Relaxed structures from a DFT study of interstitial H near the interface of Hf0.5Zr0.5O2/SiO2 on Si(001)

They can include metastable forms and reference structures, such as a clean host or a free molecule. Learned potentials proposed many of the starting structures, and made any amorphous part.

A periodic cell (H5Hf17O130Si122Zr16, charge -1), relaxed in r2SCAN:
290
Lattice="10.8885 0 0 0 10.8885 0 1.0861 -0.355 38.0228" pbc="T T T"
O 2.847 2.746 0.17
O 8.309 8.14 0.217
Si 9.457 9.29 0.246
Si 4.02 3.88 0.285
Si 1.583 1.745 0.414
Si 1.994 7.053 0.376
Si 4.096 9.396 0.413
Si 7.193 6.989 0.473
Si 7.512 1.817 0.571
Si 9.186 3.596 0.605
Si 0.236 8.166 1.535
Si 2.823 0.065 1.611
Si 5.671 2.803 1.648
Si 8.487 0.037 1.715
Si 3.024 5.48 1.731
Si 5.63 8.207 1.738
Si 8.302 5.404 1.785
Si 0.099 2.777 1.859
Si 4.271 1.393 2.971
Si 9.78 6.811 2.991
Si 1.526 9.544 2.997
Si 7.032 9.588 3.042
Si 1.559 4.171 3.076
Si 4.342 6.821 3.132
Si 9.782 1.309 3.2
Si 6.926 4.121 3.155
Si 5.628 0.042 4.382
Si 8.347 2.723 4.443
Si 2.929 2.751 4.379
Si 0.209 5.506 4.44
Si 2.91 8.205 4.389
Si 8.402 8.181 4.368
Si 0.257 -0.039 4.497
Si 5.646 5.482 4.537
Si 1.607 1.385 5.794
Si 6.979 1.377 5.786
Si 4.252 4.095 5.806
Si 9.732 4.107 5.78
Si 1.566 6.859 5.786
Si 7.059 6.851 5.809
Si 9.733 9.511 5.799
Si 4.285 9.558 5.767
Si 8.361 0.01 7.12
Si 0.214 2.742 7.138
Si 5.636 2.744 7.146
Si 2.909 5.484 7.14
Si 5.662 8.205 7.144
Si 2.952 0.032 7.168
Si 8.393 5.464 7.171
Si 0.204 8.172 7.17
Si 4.315 1.393 8.535
Si 9.717 1.373 8.484
Si 1.562 4.128 8.503
Si 7 4.095 8.508
Si 4.295 6.822 8.5
Si 9.745 6.82 8.549
Si 1.57 9.541 8.508
Si 7.028 9.559 8.515
Si 11.057 -0.008 9.841
Si 5.694 0.039 9.882
Si 8.349 2.719 9.864
Si 2.955 2.797 9.852
Si 5.649 5.459 9.873
Si 11.098 5.454 9.9
Si 2.951 8.192 9.867
Si 8.368 8.189 9.892
Si 1.562 1.392 11.091
Si 9.685 4.093 11.215
Si 1.587 6.833 11.233
Si 6.99 6.825 11.241
Si 4.354 9.548 11.212
Si 7.03 1.372 11.303
Si 4.319 4.118 11.289
Si 9.708 9.549 11.283
Si 2.966 0.095 12.421
Si 11.063 2.666 12.457
Si 2.967 5.528 12.624
Si 8.338 5.466 12.598
Si 5.682 8.195 12.648
Si 11.112 8.185 12.597
Si 8.333 -0.026 12.715
Si 5.681 2.742 12.678
Si 1.535 4.051 13.734
Si 1.67 9.618 13.772
Si 4.282 1.321 13.948
Si 9.736 6.823 13.949
Si 9.787 1.334 13.956
Si 7.013 4.128 14.064
Si 4.256 6.933 14.067
Si 7.006 9.492 14.174
Si 2.633 2.528 15.091
Si 10.943 5.194 15.095
Si 0.562 0.194 15.196
Si 8.731 2.972 15.227
Si 3.282 8.786 15.248
Si 5.847 5.782 15.34
Si 5.099 10.413 15.261
Si 8.249 7.856 15.48
O 1.572 1.405 15.627
O 9.85 4.094 15.697
O 7.064 6.778 15.784
H 0.851 5.827 16.169
O 3.075 3.332 16.429
O 8.193 2.194 16.559
O 11.214 10.265 16.599
H 5.375 -0.038 16.66
O 5.093 5.448 16.744
O 2.499 8.668 16.713
O 8.928 8.117 16.956
Si 1.299 9.38 17.576
O 6.502 3.616 17.869
Si 7.864 2.756 18.048
Si 2.604 3.389 17.981
O 10.043 5.931 17.983
O 1.08 3.991 18.076
Si 5.319 4.686 18.148
Si 9.795 7.52 18.21
O 11.236 8.258 18.245
O 9.242 3.497 18.524
O 2.687 1.907 18.594
O 3.84 4.221 18.655
Si 10.52 4.522 18.659
O 1.989 10.275 18.729
O 7.408 1.579 19.028
O 5.944 5.613 19.312
Si 2.091 0.775 19.574
O 9 7.756 19.626
O 0.585 1.285 19.923
O 6.653 10.124 20.003
O 10.767 4.794 20.219
Si 7.527 0.591 20.296
O 9.129 0.298 20.412
Si 6.406 5.25 20.831
O 2.96 0.607 20.915
Si 10.384 1.053 21.072
O 7.859 4.599 21.067
Si 9.225 8.038 21.22
Hf 6.018 8.856 21.359
O 5.323 4.2 21.465
O 6.405 6.729 21.513
O 10.432 8.984 21.506
O 7.107 1.231 21.704
O 3.292 5.779 21.679
Zr 9.756 4.505 21.846
O 10.035 2.444 21.897
O 4.164 8.265 21.89
O 9.365 6.645 22.091
O 7.904 8.647 22.052
O 2.9 3.159 22.196
Si 3.926 4.392 22.229
O 1.576 7.701 22.156
O 11 0.296 22.365
Si 3.045 7.204 22.389
O 5.395 10.333 22.615
Hf 3.201 1.069 22.842
Zr 0.701 9.237 23.128
O 11.337 4.812 23.169
O 2.584 9.989 23.309
Zr 7.626 6.692 23.378
Hf 6.595 0.885 23.607
O 4.935 2.001 23.639
O 1.609 1.828 23.75
O 6.498 5.063 23.829
O 3.861 4.637 23.878
Hf 10.449 1.559 23.983
O 8.429 1.994 24.037
O 8.891 4.895 23.953
O 3.367 7.223 24.06
O 5.902 7.66 24.065
Hf 1.883 3.835 24.214
Zr 4.446 9.23 24.167
O 11.501 7.823 24.681
Zr 10.454 6.024 24.805
O 10.636 10.641 24.774
O 8.757 7.475 24.86
O 6.275 10.165 24.93
Hf 5.065 5.96 25.011
O 3.747 0.356 25.087
Zr 7.532 3.639 25.058
O 11.009 3.094 25.294
O 1.425 5.474 25.504
O 6.604 1.693 25.61
Zr 4.575 2.236 25.869
O 2.723 3.024 25.942
O 5.612 4.058 25.924
Hf 2.18 7.316 26.044
O 3.736 8.766 26.066
O 6.731 6.28 26.351
O 3.798 6.041 26.543
O 8.635 9.736 26.614
O 9.825 6.004 26.684
Hf 10.54 10.446 26.835
Zr 6.819 10.614 26.839
O 1.474 0.795 26.886
Hf 8.315 7.58 26.88
O 1.275 9.103 26.881
O 8.011 3.747 26.958
Zr 3.026 10.464 26.951
O 9.934 1.476 27.112
Hf 0.912 2.718 27.207
O 4.741 0.807 27.408
O 6.505 8.779 27.652
Zr 6.498 4.909 27.934
O 1.915 6.854 28.07
O 9.951 7.915 28.16
O 7.295 1.112 28.264
O 10.392 3.919 28.28
O 4.927 3.536 28.363
O 2.243 3.709 28.392
Hf 8.873 2.501 28.482
Zr 3.339 5.427 28.544
O 8.032 6.159 28.604
Hf 9.97 5.856 28.864
O 5.205 6.341 28.912
O 2.811 9.666 28.888
O 10.735 10.345 28.864
Zr 0.864 8.506 29.032
Zr 5.606 1.82 29.303
O 0.866 1.851 29.46
O 7.286 3.488 29.473
Hf 5.718 8.295 29.496
O 5.392 10.444 29.764
O 3.707 1.467 29.942
O 11.16 6.904 30.184
Hf 2.326 2.92 30.315
O 9.215 1.864 30.359
O 2.943 5.02 30.433
H 9.113 9.834 30.401
O 7.321 8.155 30.471
Hf 3.542 10.315 30.597
Zr 10.833 0.472 30.683
O 9.543 4.702 30.827
O 4.315 8.435 30.934
O 1.005 9.382 30.942
O 5.821 2.516 31.33
Si 8.335 9.007 31.381
Zr 7.873 3.364 31.51
O 1.975 0.864 31.696
O 1.034 3.702 31.734
Si 10.582 4.539 32.057
O 7.009 5.049 32.143
O 9.343 8.029 32.117
O 3.464 3.295 32.176
Hf 11.319 7.861 32.229
O 2.439 7.167 32.311
O 7.577 10.12 32.279
O 9.962 0.328 32.522
Si 4.821 2.57 32.619
Zr 2.586 5.177 32.59
O 11.206 5.846 32.738
O 7.788 1.852 32.791
O 3.197 9.818 32.785
Si 8.429 0.396 33.041
O 4.291 1.082 33.023
O 4.627 5.808 33.045
Si 2.764 0.461 33.085
O 6.15 7.667 33.065
Hf 4.144 7.952 33.076
O 9.751 3.648 33.172
Si 6.293 6.05 33.2
O 5.427 3.304 33.945
O 11.257 8.714 34.028
O 1.941 0.782 34.409
O 8.193 0.121 34.64
O 2.345 5.179 34.556
O 7.2 5.822 34.567
Si 9.971 3.471 34.82
O 3.399 7.585 34.919
O 11.485 2.88 35.171
O 9.263 7.489 35.315
O 8.779 2.549 35.382
O 3.466 2.568 35.445
O 9.643 4.938 35.406
Si 10.759 8.152 35.442
Si 1.941 1.966 35.522
Si 5.089 2.831 35.474
Si 8.476 6.087 35.527
Si 2.412 6.453 35.544
Si 7.787 1.289 35.669
O 6.177 1.618 35.688
O 11.811 7.009 35.895
O 5.404 3.859 36.712
O 10.786 9.259 36.68
O 1.854 1.282 37
O 2.858 5.883 37.016
O 7.854 6.041 37.042
O 8.159 0.8 37.162
H 5.831 9.613 37.228
H 10.777 3.662 37.308
O 4.098 7.904 37.976

A periodic cell (H5Hf17O130Si122Zr16, charge +1), relaxed in r2SCAN:
290
Lattice="10.8885 0 0 0 10.8885 0 1.0861 -0.355 38.0228" pbc="T T T"
O 2.849 2.735 0.112
O 8.314 8.104 0.169
Si 4.027 3.86 0.286
Si 9.449 9.268 0.262
Si 1.589 1.741 0.416
Si 1.997 7.054 0.396
Si 4.097 9.385 0.411
Si 7.504 1.795 0.546
Si 7.196 6.969 0.499
Si 9.177 3.577 0.589
Si 0.234 8.156 1.546
Si 2.823 0.055 1.605
Si 5.672 2.78 1.64
Si 8.475 0.023 1.706
Si 3.027 5.465 1.727
Si 5.629 8.199 1.738
Si 0.097 2.772 1.848
Si 8.309 5.383 1.79
Si 4.268 1.381 2.969
Si 9.78 6.796 2.997
Si 1.527 9.539 2.998
Si 7.029 9.577 3.044
Si 1.555 4.161 3.072
Si 4.343 6.808 3.13
Si 9.78 1.298 3.186
Si 6.926 4.102 3.151
Si 5.627 0.033 4.381
Si 2.927 2.742 4.374
Si 8.348 2.709 4.437
Si 0.213 5.496 4.442
Si 2.912 8.195 4.385
Si 8.401 8.171 4.367
Si 5.648 5.469 4.531
Si 0.254 10.844 4.492
Si 1.606 1.378 5.789
Si 6.98 1.368 5.782
Si 4.251 4.086 5.8
Si 9.732 4.096 5.775
Si 7.058 6.84 5.805
Si 1.568 6.852 5.784
Si 4.284 9.549 5.764
Si 9.733 9.504 5.795
Si 8.362 0.003 7.115
Si 0.215 2.736 7.134
Si 5.637 2.737 7.139
Si 2.911 5.478 7.136
Si 5.662 8.197 7.138
Si 2.952 0.025 7.161
Si 8.394 5.457 7.165
Si 0.205 8.167 7.165
Si 4.316 1.387 8.528
Si 9.718 1.368 8.478
Si 1.563 4.123 8.496
Si 7 4.09 8.501
Si 4.295 6.816 8.495
Si 9.746 6.815 8.541
Si 1.571 9.536 8.503
Si 7.028 9.553 8.508
Si 11.059 -0.012 9.835
Si 2.958 2.792 9.843
Si 5.696 0.033 9.875
Si 8.351 2.716 9.856
Si 5.651 5.455 9.866
Si 11.101 5.452 9.892
Si 2.953 8.188 9.861
Si 8.37 8.186 9.885
Si 1.564 1.388 11.082
Si 9.687 4.092 11.204
Si 1.588 6.831 11.227
Si 6.992 6.825 11.231
Si 4.355 9.544 11.205
Si 7.032 1.368 11.294
Si 4.321 4.114 11.28
Si 9.71 9.547 11.276
Si 2.969 0.093 12.412
Si 11.065 2.665 12.444
Si 2.97 5.525 12.614
Si 8.343 5.471 12.585
Si 5.684 8.192 12.64
Si 11.115 8.186 12.591
Si 8.336 -0.026 12.708
Si 5.684 2.74 12.667
Si 1.535 4.05 13.721
Si 1.672 9.619 13.766
Si 4.287 1.319 13.938
Si 9.792 1.337 13.946
Si 9.738 6.826 13.944
Si 7.019 4.132 14.044
Si 4.259 6.928 14.06
Si 7.006 9.495 14.166
Si 2.636 2.527 15.072
Si 10.947 5.196 15.083
Si 0.569 0.202 15.185
Si 8.739 2.987 15.203
Si 3.286 8.782 15.236
Si 5.858 5.782 15.325
Si 5.099 10.411 15.255
Si 8.245 7.861 15.469
O 1.579 1.408 15.638
O 9.856 4.1 15.71
O 7.068 6.778 15.793
H 0.853 5.826 16.162
O 3.084 3.343 16.412
O 8.187 2.219 16.543
O 11.214 10.27 16.596
H 5.371 -0.042 16.657
O 5.118 5.433 16.742
O 2.501 8.659 16.71
O 8.916 8.124 16.963
Si 1.298 9.374 17.552
O 6.495 3.596 17.94
Si 7.874 2.754 18.03
Si 2.608 3.397 17.952
O 10.038 5.937 17.992
O 1.082 3.991 18.074
Si 5.314 4.679 18.142
Si 9.795 7.529 18.194
O 11.232 8.266 18.253
O 9.24 3.499 18.544
O 2.686 1.915 18.575
Si 10.521 4.521 18.628
O 3.833 4.224 18.658
O 1.983 10.265 18.726
O 7.468 1.546 19.003
O 5.923 5.612 19.33
Si 2.08 0.778 19.525
O 9.015 7.75 19.641
O 0.578 1.29 19.907
O 6.664 10.122 20.004
O 10.768 4.787 20.208
Si 7.542 0.588 20.279
O 9.131 0.271 20.476
Si 6.38 5.232 20.83
O 2.946 0.624 20.886
Si 10.402 1.047 21.068
O 7.843 4.618 21.122
Si 9.225 8.024 21.224
Hf 6.016 8.836 21.317
O 5.32 4.175 21.498
O 6.354 6.7 21.551
O 10.406 8.988 21.57
O 7.092 1.254 21.678
O 3.299 5.781 21.728
Zr 9.761 4.501 21.806
O 10.047 2.433 21.914
O 4.173 8.268 21.985
O 7.876 8.604 22.045
O 9.377 6.636 22.117
O 2.876 3.179 22.225
O 1.573 7.696 22.204
Si 3.93 4.389 22.258
O 11.059 0.308 22.363
Si 3.043 7.199 22.437
O 5.442 10.295 22.608
Hf 3.16 1.067 22.786
Zr 0.703 9.251 23.141
O 11.325 4.821 23.18
Zr 7.603 6.648 23.346
O 2.599 10 23.318
Hf 6.606 0.887 23.56
O 4.909 1.956 23.619
O 1.616 1.834 23.775
O 3.878 4.612 23.923
O 6.485 5.031 23.907
Hf 10.454 1.57 23.962
O 8.433 1.998 24.046
O 8.881 4.891 23.976
O 3.355 7.207 24.113
O 5.906 7.622 24.14
Hf 1.872 3.841 24.209
Zr 4.46 9.216 24.16
O 11.482 7.844 24.724
Zr 10.449 6.031 24.774
O 8.74 7.483 24.831
O 10.646 10.655 24.79
O 6.271 10.183 24.928
O 3.735 0.339 25.134
Zr 7.554 3.641 25.086
Hf 5.062 5.959 25.068
O 11.008 3.088 25.298
O 1.395 5.481 25.515
O 6.602 1.717 25.59
Zr 4.556 2.214 25.778
O 2.721 3.03 25.957
O 5.614 4.056 26.033
Hf 2.15 7.329 26.058
O 3.722 8.768 26.089
O 6.738 6.3 26.456
O 3.773 6.078 26.595
O 8.65 9.76 26.573
O 9.749 6.013 26.681
Zr 6.848 -0.221 26.806
Hf 8.33 7.627 26.806
Hf 10.553 10.463 26.832
O 1.482 0.781 26.931
O 1.281 9.121 26.945
O 8.021 3.792 27.009
Zr 3.059 10.473 26.97
O 9.945 1.483 27.12
Hf 0.948 2.718 27.189
O 4.751 0.875 27.41
O 6.53 8.835 27.651
Zr 6.448 4.861 27.959
O 1.758 6.779 28.073
O 9.945 7.928 28.142
O 10.441 3.926 28.244
O 7.31 1.144 28.262
O 2.247 3.753 28.395
Hf 8.898 2.523 28.474
O 4.88 3.644 28.51
Zr 3.328 5.461 28.564
Hf 10.146 5.864 28.794
O 8.08 6.172 28.786
O 5.218 6.409 28.927
O 2.84 9.632 28.948
O 10.621 10.341 28.938
Zr 0.842 8.545 29.058
Zr 5.611 1.839 29.303
O 0.905 1.869 29.437
Hf 5.677 8.368 29.448
O 7.285 3.472 29.476
H 7.842 6.724 29.58
O 5.403 10.495 29.772
O 3.704 1.484 29.946
O 11.139 6.937 30.204
Hf 2.343 2.957 30.294
O 9.262 1.903 30.36
O 7.303 8.044 30.431
O 2.887 5.108 30.451
Hf 3.565 10.365 30.631
Zr 10.884 0.5 30.682
O 9.574 4.706 30.765
O 4.402 8.49 31.007
O 0.957 9.382 30.975
O 5.824 2.526 31.326
Zr 7.916 3.264 31.5
O 1.966 0.876 31.695
O 1.037 3.69 31.732
Si 10.569 4.527 32.02
Si 7.699 8.378 31.99
O 3.487 3.37 32.148
O 7.07 4.991 32.123
O 9.181 7.854 32.19
Hf 11.184 7.882 32.243
O 7.468 9.947 32.267
O 9.865 0.103 32.379
O 2.392 7.227 32.364
Si 4.821 2.607 32.613
Zr 2.509 5.184 32.581
O 7.772 1.692 32.68
O 11.215 5.831 32.708
O 3.194 9.848 32.795
O 6.519 7.615 32.877
Si 8.369 0.229 32.981
O 4.268 1.117 32.98
O 4.726 5.97 33.045
Si 2.749 0.49 33.098
O 9.725 3.619 33.112
Hf 4.049 7.968 33.085
Si 6.373 5.956 33.191
O 5.433 3.34 33.929
O 11.158 8.732 34.013
O 1.913 0.786 34.405
O 2.428 5.222 34.527
O 8.162 0.032 34.59
O 7.174 5.815 34.594
Si 9.961 3.433 34.786
O 3.393 7.635 34.921
O 11.493 2.894 35.109
O 8.775 2.47 35.263
O 9.234 7.458 35.299
O 3.467 2.567 35.384
O 9.611 4.897 35.355
Si 1.94 1.976 35.526
Si 5.096 2.82 35.466
Si 10.72 8.148 35.453
Si 7.778 1.228 35.622
O 6.172 1.583 35.594
Si 8.469 6.052 35.566
Si 2.419 6.476 35.561
O 11.793 6.989 35.801
O 5.429 3.831 36.696
O 10.782 9.237 36.677
O 1.849 1.296 36.986
O 2.84 5.902 37.011
O 8.157 0.786 37.114
O 7.854 5.995 37.06
H 5.827 9.596 37.216
H 10.745 3.639 37.277
O 4.101 7.892 37.953

A periodic cell (H5Hf17O130Si122Zr16, net moment 1 μB), relaxed in r2SCAN:
290
Lattice="10.8885 0 0 0 10.8885 0 1.0861 -0.355 38.0228" pbc="T T T"
O 2.863 2.747 0.151
O 8.319 8.121 0.19
Si 9.463 9.277 0.25
Si 4.04 3.873 0.299
Si 1.596 1.758 0.436
Si 2.002 7.054 0.383
Si 4.101 9.393 0.417
Si 7.512 1.802 0.542
Si 7.198 6.987 0.505
Si 9.185 3.588 0.6
Si 0.242 8.159 1.54
Si 2.827 0.061 1.613
Si 5.683 2.786 1.647
Si 8.486 0.031 1.702
Si 3.031 5.475 1.731
Si 5.633 8.211 1.75
Si 8.31 5.393 1.795
Si 0.1 2.783 1.867
Si 4.276 1.387 2.974
Si 9.786 6.804 2.997
Si 1.531 9.541 3
Si 7.039 9.588 3.046
Si 1.563 4.172 3.082
Si 4.345 6.817 3.136
Si 9.782 1.303 3.194
Si 6.932 4.109 3.158
Si 5.633 0.039 4.387
Si 2.933 2.747 4.379
Si 8.351 2.714 4.445
Si 0.215 5.504 4.448
Si 2.913 8.201 4.392
Si 8.406 8.177 4.37
Si 0.257 -0.043 4.495
Si 5.649 5.473 4.536
Si 1.609 1.38 5.791
Si 6.983 1.373 5.79
Si 4.254 4.089 5.807
Si 9.736 4.1 5.78
Si 7.061 6.845 5.807
Si 1.571 6.857 5.791
Si 9.737 9.506 5.8
Si 4.289 9.553 5.768
Si 8.364 0.004 7.121
Si 0.218 2.737 7.138
Si 5.639 2.739 7.147
Si 2.913 5.48 7.142
Si 5.665 8.198 7.143
Si 2.954 0.027 7.166
Si 8.396 5.458 7.17
Si 0.207 8.169 7.173
Si 4.317 1.388 8.534
Si 9.721 1.368 8.484
Si 1.565 4.122 8.502
Si 7.003 4.091 8.507
Si 4.298 6.816 8.5
Si 9.747 6.815 8.547
Si 1.573 9.537 8.509
Si 7.03 9.553 8.514
Si 11.06 -0.013 9.841
Si 2.958 2.791 9.85
Si 5.696 0.032 9.88
Si 8.352 2.714 9.862
Si 11.101 5.449 9.897
Si 5.652 5.454 9.873
Si 2.954 8.187 9.867
Si 8.371 8.184 9.89
Si 1.565 1.386 11.089
Si 9.687 4.088 11.211
Si 1.589 6.827 11.231
Si 6.993 6.821 11.238
Si 4.356 9.542 11.211
Si 7.032 1.365 11.3
Si 4.322 4.112 11.287
Si 9.71 9.543 11.281
Si 2.969 0.089 12.419
Si 11.065 2.66 12.452
Si 2.969 5.521 12.62
Si 8.342 5.464 12.593
Si 5.684 8.189 12.646
Si 11.114 8.18 12.595
Si 8.334 -0.032 12.713
Si 5.683 2.735 12.674
Si 1.536 4.045 13.728
Si 1.672 9.611 13.769
Si 4.285 1.314 13.946
Si 9.738 6.818 13.948
Si 9.791 1.328 13.95
Si 7.016 4.125 14.053
Si 4.258 6.926 14.064
Si 7.007 9.487 14.173
Si 2.633 2.521 15.083
Si 10.946 5.187 15.091
Si 0.564 0.188 15.193
Si 8.734 2.972 15.212
Si 3.284 8.778 15.245
Si 5.85 5.773 15.333
Si 5.1 10.406 15.261
Si 8.247 7.85 15.477
O 1.573 1.398 15.627
O 9.853 4.088 15.697
O 7.064 6.771 15.786
H 0.855 5.818 16.166
O 3.072 3.33 16.422
O 8.186 2.195 16.542
O 11.214 10.258 16.598
H 5.375 -0.045 16.66
O 5.1 5.43 16.739
O 2.498 8.655 16.711
O 8.923 8.109 16.959
Si 1.297 9.366 17.569
O 6.491 3.591 17.892
Si 7.861 2.738 18.033
Si 2.598 3.378 17.97
O 10.04 5.918 17.977
O 1.073 3.975 18.076
Si 5.31 4.668 18.141
Si 9.794 7.508 18.203
O 11.233 8.248 18.246
O 9.232 3.484 18.525
O 2.682 1.895 18.581
Si 10.512 4.507 18.645
O 3.83 4.21 18.653
O 1.986 10.257 18.73
O 7.426 1.541 18.999
O 5.928 5.596 19.315
Si 2.093 0.762 19.559
O 9.004 7.727 19.63
O 0.593 1.271 19.933
O 6.662 10.093 19.979
O 10.751 4.779 20.212
Si 7.537 0.558 20.266
O 9.139 0.264 20.402
Si 6.383 5.223 20.826
O 2.969 0.603 20.9
Si 10.382 1.03 21.066
O 7.839 4.586 21.085
Si 9.22 8.012 21.22
Hf 6.008 8.826 21.323
O 5.312 4.169 21.476
O 6.372 6.693 21.529
O 10.42 8.964 21.521
O 7.12 1.208 21.673
O 3.286 5.755 21.714
Zr 9.739 4.482 21.827
O 10.029 2.421 21.894
O 4.153 8.245 21.919
O 7.883 8.606 22.037
O 9.364 6.624 22.108
O 2.875 3.153 22.208
Si 3.924 4.366 22.249
O 1.559 7.669 22.188
O 10.986 0.278 22.375
Si 3.035 7.183 22.411
O 5.426 10.285 22.588
Hf 3.193 1.06 22.82
Zr 0.699 9.231 23.126
O 11.31 4.802 23.166
O 2.576 9.982 23.291
Zr 7.598 6.657 23.361
Hf 6.603 0.859 23.564
O 4.952 1.976 23.576
O 1.602 1.813 23.763
O 3.866 4.591 23.91
O 6.467 5.034 23.878
Hf 10.437 1.554 23.97
O 8.421 1.981 24.032
O 8.864 4.882 23.963
O 3.35 7.197 24.082
O 5.888 7.623 24.083
Hf 1.864 3.829 24.202
Zr 4.446 9.211 24.155
O 11.477 7.861 24.715
Zr 10.446 6.035 24.758
O 8.733 7.476 24.836
O 10.625 10.653 24.82
O 6.291 10.154 24.916
O 3.778 0.324 25.038
Hf 5.043 5.952 25.041
Zr 7.497 3.613 25.057
O 10.981 3.083 25.289
O 1.401 5.499 25.48
O 6.588 1.696 25.586
Zr 4.499 2.186 25.784
O 2.658 3.073 25.965
O 5.606 4.086 26.042
Hf 2.153 7.35 26.047
O 3.713 8.771 26.05
O 6.683 6.366 26.405
O 3.766 6.077 26.577
O 9.798 6.027 26.653
O 8.623 9.73 26.654
Zr 6.813 -0.189 26.806
Hf 8.332 7.594 26.839
Hf 10.534 10.439 26.849
Zr 3.099 10.542 26.932
O 1.452 0.793 26.985
O 8.013 3.776 26.961
O 1.288 9.138 26.953
O 9.928 1.47 27.144
Hf 0.916 2.729 27.172
O 4.843 0.779 27.484
O 6.375 8.925 27.7
Zr 6.498 4.937 27.919
O 1.825 6.816 28.073
O 9.997 7.938 28.114
O 7.302 1.168 28.297
O 10.405 3.947 28.263
Hf 8.877 2.547 28.45
O 2.224 3.724 28.412
O 4.859 3.698 28.535
Zr 3.32 5.42 28.515
O 8.053 6.183 28.593
Hf 9.989 5.896 28.81
O 5.174 6.379 28.944
O 3.038 9.562 28.895
Zr 0.898 8.513 29.014
O 10.639 10.319 28.983
Zr 5.595 1.931 29.247
Hf 5.605 8.265 29.419
O 0.89 1.882 29.492
O 7.282 3.509 29.473
O 3.675 1.438 29.924
O 5.517 -0.261 30.102
O 11.098 6.998 30.215
Hf 2.352 2.958 30.302
O 9.247 1.909 30.359
O 2.883 5.119 30.44
O 7.233 8.187 30.41
Zr 10.849 0.532 30.659
Hf 3.382 10.345 30.66
O 9.551 4.717 30.805
H 6.147 10.522 30.842
O 1.193 9.415 30.93
O 4.395 8.566 31.047
O 5.823 2.549 31.333
Zr 7.908 3.3 31.473
O 1.968 0.905 31.748
O 1.044 3.733 31.744
Si 7.689 8.444 31.935
Si 10.572 4.561 32.038
O 9.196 7.993 32.144
O 3.495 3.394 32.155
O 7.084 5.01 32.153
Hf 11.204 7.923 32.183
O 7.416 10.027 32.242
O 9.861 0.083 32.381
O 2.406 7.26 32.366
Zr 2.515 5.218 32.54
Si 4.831 2.639 32.621
O 7.8 1.742 32.7
O 11.208 5.888 32.699
O 6.558 7.658 32.875
O 3.192 9.883 32.872
Si 8.371 0.268 32.977
O 4.749 6.018 33.043
Si 2.764 0.532 33.146
O 4.277 1.165 33.05
Hf 4.057 8.004 33.091
O 9.758 3.653 33.151
Si 6.394 6.006 33.188
O 5.435 3.38 33.945
O 11.181 8.726 33.997
O 1.915 0.829 34.447
O 2.436 5.238 34.506
O 8.159 0.053 34.588
O 7.174 5.858 34.608
Si 9.973 3.464 34.807
O 3.402 7.651 34.939
O 11.504 2.939 35.162
O 8.801 2.483 35.293
O 9.245 7.48 35.309
O 3.477 2.606 35.434
O 9.604 4.917 35.397
Si 10.741 8.153 35.433
Si 5.106 2.853 35.472
Si 2.429 6.481 35.543
Si 7.788 1.25 35.62
O 6.185 1.617 35.608
Si 1.948 2.019 35.557
Si 8.469 6.081 35.573
O 11.803 6.994 35.813
O 5.443 3.85 36.718
O 10.796 9.241 36.671
O 1.853 1.327 37.017
O 2.85 5.903 37.003
O 8.158 0.793 37.117
O 7.846 6.03 37.07
H 5.835 9.606 37.227
H 10.768 3.662 37.301
O 4.11 7.896 37.964
